Relaxed crystal structures

La3Al2O7 (I4/mmm), relaxed in r2SCAN+rVV10:
{"group": "I4/mmm", "cell": {"a": 3.767, "c": 20.096}, "sites": [["La", "2a", 0, 0, 0], ["La", "4e", 0, 0, 0.1866], ["Al", "4e", 0, 0, 0.4053], ["O", "2b", 0, 0, 0.5], ["O", "4e", 0, 0, 0.3076], ["O", "8g", 0, 0.5, 0.0941]]}

K3W2O7 (I4/mmm), relaxed in r2SCAN+rVV10:
{"group": "I4/mmm", "cell": {"a": 3.911, "c": 21.139}, "sites": [["K", "2a", 0, 0, 0], ["K", "4e", 0, 0, 0.1905], ["W", "4e", 0, 0, 0.4052], ["O", "2b", 0, 0, 0.5], ["O", "4e", 0, 0, 0.3188], ["O", "8g", 0, 0.5, 0.0919]]}

K3Mo2O7 (I4/mmm), relaxed in r2SCAN+rVV10:
{"group": "I4/mmm", "cell": {"a": 3.911, "c": 21.049}, "sites": [["K", "2a", 0, 0, 0], ["K", "4e", 0, 0, 0.1892], ["Mo", "4e", 0, 0, 0.405], ["O", "2b", 0, 0, 0.5], ["O", "4e", 0, 0, 0.3187], ["O", "8g", 0, 0.5, 0.0922]]}

Na3W2O7 (Cmc21), relaxed in r2SCAN+rVV10:
{"group": "Cmc2_1", "cell": {"a": 19.382, "b": 5.425, "c": 5.441}, "sites": [["Na", "4a", 0, 0.2493, 0.02], ["Na", "8b", 0.192, 0.2475, 0.9845], ["W", "8b", 0.1008, 0.2474, 0.502], ["O", "4a", 0, 0.3107, 0.4958], ["O", "8b", 0.1929, 0.1898, 0.5094], ["O", "8b", 0.1092, 0.5224, 0.73], ["O", "8b", 0.0836, -0.0223, 0.2742]]}

Na3W2O7 (Cmc21), relaxed in PBEsol:
{"group": "Cmc2_1", "cell": {"a": 19.544, "b": 5.455, "c": 5.46}, "sites": [["Na", "4a", 0, 0.2495, 0.02], ["Na", "8b", 0.1921, 0.2449, 1.0068], ["W", "8b", 0.1003, 0.2479, 0.5134], ["O", "4a", 0, 0.3028, 0.511], ["O", "8b", 0.1925, 0.1954, 0.5163], ["O", "8b", 0.1075, 0.5096, 0.7539], ["O", "8b", 0.0851, -0.0095, 0.2729]]}

Na3W2O7 (P42/mnm), relaxed in r2SCAN+rVV10:
{"group": "P4_2/mnm", "cell": {"a": 5.453, "c": 19.349}, "sites": [["Na", "4f", 0.2468, 0.2468, 0], ["Na", "8j", 0.2584, 0.2584, 0.1915], ["W", "8j", 0.2485, 0.2485, 0.3989], ["O", "4g", 0.2093, 0.7907, 0], ["O", "8j", 0.2087, 0.2087, 0.3065], ["O", "8h", 0, 0.5, 0.0966], ["O", "4e", 0, 0, 0.1136], ["O", "4e", 0, 0, 0.4197]]}

Li3W2O7 (Cmc21), relaxed in r2SCAN+rVV10:
{"group": "Cmc2_1", "cell": {"a": 17.854, "b": 5.128, "c": 5.326}, "sites": [["Li", "4a", 0, 0.2512, 0.08], ["Li", "8b", 0.203, 0.2328, 1.0065], ["W", "8b", 0.1064, 0.2462, 0.5631], ["O", "4a", 0, 0.3595, 0.538], ["O", "8b", 0.2024, 0.1351, 0.6038], ["O", "8b", 0.1268, 0.559, 0.7612], ["O", "8b", 0.0778, -0.0597, 0.3698]]}

Na3W2O7 (P21/c), relaxed in r2SCAN+rVV10:
{"group": "P2_1/c", "cell": {"a": 19.804, "b": 5.382, "c": 5.376, "beta": 90.14}, "sites": [["W", "2a", 0, 0, 0], ["W", "2d", 0.5, 0, 0.5], ["W", "4e", 0.3023, 0.5012, -0.0017], ["Na", "4e", 0.0957, 0.4874, -0.014], ["Na", "4e", 0.205, -0.0097, 0.0049], ["Na", "4e", 0.4021, 0.0028, 0.9831], ["O", "4e", 0.0937, 0.0399, 0.0088], ["O", "4e", 0.9918, 0.2023, 0.2975], ["O", "4e", 0.2112, 0.5423, -0.0087], ["O", "4e", 0.4023, 0.461, 0.0064], ["O", "4e", 0.3149, 0.7917, 0.2076], ["O", "4e", 0.2986, 0.2079, 0.791], ["O", "4e", 0.4926, 0.789, 0.211]]}
